Relaxed point defects in Mg2LiGaTe4 (Pmn21)

Each is one defect in a periodic cell, named by the atoms that it adds and removes. Nearby atoms may have rearranged, and its site needn't be the most stable one. Unless it was free, the lattice is the bulk crystal's, which may come from another functional.

Ga in place of one Mg atom (Ga13Li12Mg23Te48, charge +1), relaxed in r2SCAN+rVV10:
96
Lattice="9.0266 7.6741 -7.3001 -9.0266 7.6741 -7.3001 0 15.3482 7.3001" pbc="T T T"
Te -0.001 14.203 -11.879
Ga -0.045 16.651 -10.983
Mg -2.237 12.825 -10.949
Mg 2.223 12.82 -10.919
Te 0.025 16.712 -8.367
Te -0.023 9.015 -8.309
Te -0.005 24.358 -8.309
Te 4.542 8.811 -8.205
Te -4.544 16.427 -8.211
Te 4.508 16.487 -8.221
Te 2.338 20.508 -8.17
Te -4.626 8.878 -8.148
Te 2.322 12.841 -8.135
Te -2.311 12.853 -8.148
Te -2.337 20.508 -8.132
Ga -6.757 10.21 -7.281
Mg -2.278 10.228 -7.255
Mg 2.285 10.188 -7.289
Mg 6.736 10.239 -7.267
Ga 4.496 14.031 -7.285
Li 0.014 14.16 -7.327
Mg -2.294 17.848 -7.302
Mg 2.299 17.875 -7.264
Li 0.002 21.799 -7.325
Li 0.007 29.494 -7.323
Ga -4.47 13.997 -7.242
Te 4.509 6.352 -4.657
Te 4.506 14.022 -4.662
Te -4.514 21.702 -4.652
Te 4.505 21.685 -4.672
Te -4.528 6.353 -4.643
Te -6.851 10.18 -4.62
Te -4.5 14.011 -4.636
Te 0 14.233 -4.567
Te -0.005 21.896 -4.561
Te 0.007 6.549 -4.547
Te -2.183 10.18 -4.479
Te 2.183 10.191 -4.498
Te 6.827 10.198 -4.49
Te -6.842 17.852 -4.491
Te -2.187 17.852 -4.507
Te 2.183 17.854 -4.48
Te 6.84 17.857 -4.495
Te -2.194 25.521 -4.484
Te 2.183 25.527 -4.488
Mg 2.23 5.146 -3.661
Li -4.51 8.904 -3.678
Li 4.498 8.899 -3.67
Mg -6.812 12.866 -3.652
Li -4.513 16.578 -3.66
Li 4.513 16.572 -3.662
Li -4.519 24.248 -3.652
Li 4.51 24.235 -3.669
Mg -2.225 5.169 -3.635
Ga 0.012 9.011 -3.633
Mg -2.203 12.833 -3.616
Mg 2.221 12.841 -3.628
Mg 6.79 12.856 -3.617
Ga -0.007 16.684 -3.635
Mg -6.79 20.502 -3.647
Mg -2.232 20.503 -3.646
Mg 2.223 20.51 -3.635
Mg 6.781 20.504 -3.634
Ga -0.004 24.351 -3.638
Te 0.097 1.401 -0.975
Te 0.011 8.982 -1.01
Te -0.02 16.712 -1.005
Te -4.508 16.485 -0.899
Te 4.523 16.483 -0.903
Te 2.339 5.06 -0.803
Te -2.339 5.191 -0.848
Te -2.315 12.845 -0.83
Te 2.322 12.854 -0.834
Te -6.727 20.515 -0.846
Te 2.326 20.535 -0.842
Te 6.707 20.54 -0.839
Te -2.37 20.589 -0.841
Li -0.01 6.435 -0.008
Mg -2.277 10.187 0.012
Mg 2.279 10.203 0.019
Ga -4.507 14.018 0.004
Ga 4.511 14.026 0.019
Li 0 14.156 0
Mg -6.745 17.857 0.019
Mg -2.298 17.906 0.023
Mg 2.29 17.874 -0.015
Mg 6.745 17.881 0.02
Ga -4.579 21.681 0.049
Ga 4.513 21.698 0.011
Li 0 21.814 -0.01
Te -0.013 6.557 2.739
Te -0.001 14.237 2.78
Te -2.169 17.858 2.833
Te 2.22 17.86 2.786
Ga 0.045 16.709 3.625
Ga -0.004 9.019 3.667

Li in place of one Mg atom (Ga12Li13Mg23Te48, charge -1), relaxed in r2SCAN+rVV10:
96
Lattice="9.0266 7.6741 -7.3001 -9.0266 7.6741 -7.3001 0 15.3482 7.3001" pbc="T T T"
Te -0.007 14.23 -11.858
Mg 2.222 12.842 -10.951
Mg -2.224 12.834 -10.924
Ga 0.042 16.709 -10.946
Te -0.003 9.015 -8.309
Te -0.009 16.675 -8.307
Te 0.002 24.357 -8.312
Te -4.559 8.822 -8.201
Te 4.518 8.808 -8.207
Te 2.331 12.844 -8.151
Te -4.506 16.478 -8.206
Te 4.514 16.469 -8.211
Te -2.327 20.517 -8.153
Te -2.333 12.838 -8.137
Te 2.327 20.519 -8.15
Li -6.727 10.193 -7.271
Mg -2.336 10.166 -7.31
Mg 2.288 10.192 -7.29
Mg 6.788 10.167 -7.302
Ga -4.562 13.99 -7.323
Ga 4.524 14.008 -7.295
Li -0.007 14.124 -7.324
Mg -2.286 17.862 -7.288
Mg 2.277 17.862 -7.31
Li 0.002 21.803 -7.321
Li 0.012 29.53 -7.332
Te -4.511 6.333 -4.671
Te 4.509 6.329 -4.666
Te -4.524 14.012 -4.679
Te 4.513 14.01 -4.665
Te -4.518 21.687 -4.662
Te 4.514 21.681 -4.664
Te 0.007 6.535 -4.562
Te -0.006 14.215 -4.558
Te -0.003 21.894 -4.559
Te -6.849 10.177 -4.534
Te -2.194 10.168 -4.502
Te 2.18 10.172 -4.496
Te 6.841 10.163 -4.498
Te -6.845 17.856 -4.497
Te -2.187 17.855 -4.492
Te 2.181 17.852 -4.509
Te 6.843 17.854 -4.495
Te -2.191 25.524 -4.494
Te 2.182 25.524 -4.492
Li -4.554 8.898 -3.687
Li 4.514 8.886 -3.666
Mg -6.795 12.782 -3.657
Mg -2.248 12.823 -3.65
Mg 6.803 12.811 -3.653
Li -4.518 16.555 -3.673
Li 4.509 16.565 -3.674
Li 4.517 24.241 -3.668
Mg 2.232 5.145 -3.585
Mg -2.232 5.151 -3.64
Ga -0.012 8.994 -3.648
Mg 2.227 12.825 -3.641
Ga -0.002 16.677 -3.643
Mg -6.81 20.51 -3.624
Mg -2.23 20.507 -3.624
Mg 2.224 20.501 -3.641
Mg 6.814 20.511 -3.638
Li -4.527 24.241 -3.636
Ga -0.005 24.355 -3.632
Te 0.057 1.382 -0.995
Te -0.002 9.003 -1.02
Te 0.005 16.681 -1.018
Te -4.511 16.473 -0.907
Te 4.511 16.475 -0.911
Te 2.332 20.52 -0.853
Te 2.328 5.112 -0.828
Te -2.319 5.166 -0.843
Te -2.326 12.841 -0.849
Te 2.329 12.837 -0.846
Te -6.688 20.525 -0.838
Te -2.324 20.51 -0.843
Te 6.706 20.524 -0.845
Li 0.041 6.435 -0.035
Mg -2.286 10.186 0.009
Mg 2.292 10.178 0.006
Ga -4.516 14.012 0.008
Ga 4.515 14.014 0.013
Li 0.002 14.13 -0.017
Mg -6.737 17.879 0.013
Mg -2.281 17.869 0.019
Mg 2.284 17.872 0.025
Mg 6.74 17.872 0.014
Ga 4.518 21.698 0.011
Ga -4.499 21.752 -0.01
Li -0.003 21.805 -0.023
Te 0.004 6.542 2.738
Te 0.002 14.23 2.737
Te -2.185 17.848 2.803
Te 2.173 17.849 2.801
Ga 0.001 8.996 3.658
Ga -0.007 16.681 3.724

Mg in place of one Ga atom (Ga11Li12Mg25Te48, charge -1), relaxed in r2SCAN+rVV10:
96
Lattice="9.0266 7.6741 -7.3001 -9.0266 7.6741 -7.3001 0 15.3482 7.3001" pbc="T T T"
Te -0.004 14.087 -11.921
Mg -2.197 12.793 -10.964
Mg 2.189 12.794 -10.965
Mg -0.013 16.667 -10.958
Te -0.003 9.014 -8.316
Te -0.002 24.349 -8.315
Te -4.513 8.79 -8.234
Te 4.506 8.788 -8.235
Te -2.336 12.831 -8.155
Te 2.329 12.831 -8.157
Te -4.508 16.475 -8.207
Te 4.5 16.476 -8.209
Te -0.005 16.671 -8.204
Te -2.335 20.504 -8.156
Te 2.33 20.504 -8.156
Mg -6.721 10.203 -7.263
Mg -2.301 10.189 -7.291
Mg 2.295 10.189 -7.292
Mg 6.712 10.203 -7.262
Ga -4.514 14.014 -7.294
Ga 4.505 14.015 -7.294
Li -0.003 14.129 -7.304
Mg -2.26 17.846 -7.26
Mg 2.252 17.846 -7.262
Li -0.002 21.787 -7.33
Li -0.002 29.454 -7.332
Te -4.527 6.318 -4.668
Te 4.518 6.314 -4.669
Te -4.497 14.061 -4.669
Te 4.485 14.063 -4.67
Te -4.518 21.668 -4.669
Te 4.511 21.668 -4.67
Te -0.005 6.543 -4.567
Te -0.004 21.879 -4.565
Te -6.727 10.21 -4.534
Te -2.191 10.168 -4.497
Te 2.176 10.169 -4.498
Te 6.699 10.208 -4.533
Te -0.005 14.204 -4.537
Te -6.853 17.842 -4.502
Te 6.844 17.841 -4.502
Te -2.198 17.857 -4.46
Te 2.189 17.858 -4.462
Te -2.21 25.471 -4.494
Te 2.201 25.471 -4.494
Li -4.511 8.883 -3.675
Li 4.486 8.877 -3.673
Mg -6.763 12.798 -3.671
Mg 6.749 12.796 -3.67
Li -4.521 16.583 -3.659
Li 4.51 16.584 -3.659
Li -4.534 24.214 -3.679
Li 4.522 24.213 -3.68
Mg -2.237 5.153 -3.647
Mg 2.227 5.151 -3.648
Ga -0.007 9.005 -3.649
Mg -2.245 12.823 -3.639
Mg 2.234 12.824 -3.639
Ga -0.004 16.675 -3.645
Mg -6.805 20.492 -3.647
Mg -2.229 20.503 -3.627
Mg 2.221 20.504 -3.628
Mg 6.796 20.49 -3.647
Ga -0.004 24.34 -3.644
Te -0.005 1.339 -1.004
Te -0.004 9 -1.021
Te -0.002 16.673 -1.013
Te -2.335 5.175 -0.863
Te 2.327 5.175 -0.865
Te -4.517 16.467 -0.903
Te 4.512 16.467 -0.903
Te -6.69 20.506 -0.863
Te 6.685 20.506 -0.863
Te -2.329 12.833 -0.845
Te 2.324 12.833 -0.845
Te -2.325 20.516 -0.836
Te 2.32 20.515 -0.837
Li -0.003 6.445 -0.012
Mg -2.297 10.176 0.005
Mg 2.29 10.176 0.005
Ga -4.524 13.999 0.002
Ga 4.52 14 0.003
Li -0.002 14.123 -0.023
Mg -6.746 17.862 0.018
Mg -2.284 17.861 0.009
Mg 2.279 17.86 0.008
Mg 6.742 17.862 0.019
Ga -4.516 21.693 0.011
Ga 4.51 21.692 0.01
Li -0.002 21.811 -0.023
Te -0.005 14.216 2.739
Te -0.008 6.523 2.754
Te -2.187 17.844 2.8
Te 2.175 17.842 2.8
Ga -0.005 8.979 3.656
Ga -0.006 16.673 3.679

One Li vacancy (Ga12Li11Mg24Te48, charge -1), relaxed in r2SCAN+rVV10:
95
Lattice="9.0266 7.6741 -7.3001 -9.0266 7.6741 -7.3001 0 15.3482 7.3001" pbc="T T T"
Te -0.001 14.225 -11.856
Ga -0.001 16.697 -10.953
Mg -2.231 12.837 -10.927
Mg 2.229 12.837 -10.927
Te 0.001 9.012 -8.316
Te 0.001 16.691 -8.32
Te 0.002 24.363 -8.317
Te -4.523 8.818 -8.2
Te 4.525 8.818 -8.201
Te -4.516 16.468 -8.201
Te 4.518 16.47 -8.199
Te -2.325 20.521 -8.164
Te 2.325 20.521 -8.165
Te -2.323 12.846 -8.14
Te 2.325 12.846 -8.141
Mg -2.285 10.2 -7.278
Mg 2.287 10.2 -7.279
Mg -6.744 10.274 -7.303
Mg 6.746 10.274 -7.303
Ga -4.554 13.985 -7.31
Ga 4.554 13.987 -7.309
Li 0.001 14.136 -7.32
Mg -2.296 17.868 -7.301
Mg 2.297 17.869 -7.301
Li 0.001 21.811 -7.33
Li 0.002 29.491 -7.319
Te -4.503 6.331 -4.653
Te 4.5 6.331 -4.654
Te -4.516 14.004 -4.67
Te 4.512 14.006 -4.669
Te -4.517 21.685 -4.669
Te 4.514 21.686 -4.668
Te -0.001 6.548 -4.568
Te -0.001 14.214 -4.554
Te -0.001 21.898 -4.561
Te -6.841 10.193 -4.498
Te -2.179 10.167 -4.49
Te 2.176 10.168 -4.492
Te 6.838 10.193 -4.498
Te -6.856 17.849 -4.506
Te 6.853 17.849 -4.506
Te -2.184 17.853 -4.498
Te 2.182 17.854 -4.499
Te -2.187 25.531 -4.498
Te 2.185 25.532 -4.499
Li -4.518 8.895 -3.662
Li 4.512 8.895 -3.663
Mg -6.857 12.875 -3.679
Mg 6.853 12.875 -3.679
Li -4.526 16.561 -3.68
Li 4.521 16.563 -3.679
Li -4.52 24.242 -3.664
Li 4.516 24.243 -3.665
Mg -2.21 5.174 -3.556
Mg 2.208 5.173 -3.559
Ga -0.001 8.993 -3.569
Mg -2.241 12.816 -3.639
Mg 2.238 12.816 -3.639
Ga -0.001 16.675 -3.64
Mg -6.804 20.49 -3.644
Mg -2.23 20.505 -3.64
Mg 2.228 20.505 -3.641
Mg 6.802 20.49 -3.644
Ga -0.001 24.359 -3.638
Te 0.002 1.35 -1.001
Te 0.001 8.819 -0.981
Te 0.001 16.687 -1.008
Te -4.503 16.472 -0.909
Te 4.505 16.473 -0.909
Te 2.333 20.526 -0.851
Te -2.236 5.252 -0.783
Te 2.237 5.251 -0.785
Te -2.323 12.82 -0.842
Te 2.324 12.82 -0.843
Te -6.693 20.523 -0.846
Te -2.331 20.527 -0.85
Te 6.696 20.524 -0.846
Mg -2.219 10.136 -0.015
Mg 2.223 10.135 -0.016
Ga -4.51 14.002 0
Ga 4.51 14.003 -0.001
Li 0.001 14.123 -0.02
Mg -6.74 17.865 0.005
Mg -2.285 17.877 0.026
Mg 2.286 17.877 0.025
Mg 6.744 17.865 0.006
Ga -4.513 21.709 0.022
Ga 4.515 21.708 0.021
Li 0.001 21.808 -0.015
Te -0.002 6.567 2.582
Te -0.001 14.23 2.747
Te -2.184 17.871 2.817
Te 2.183 17.87 2.817
Ga -0.001 8.937 3.64
Ga -0.001 16.69 3.676
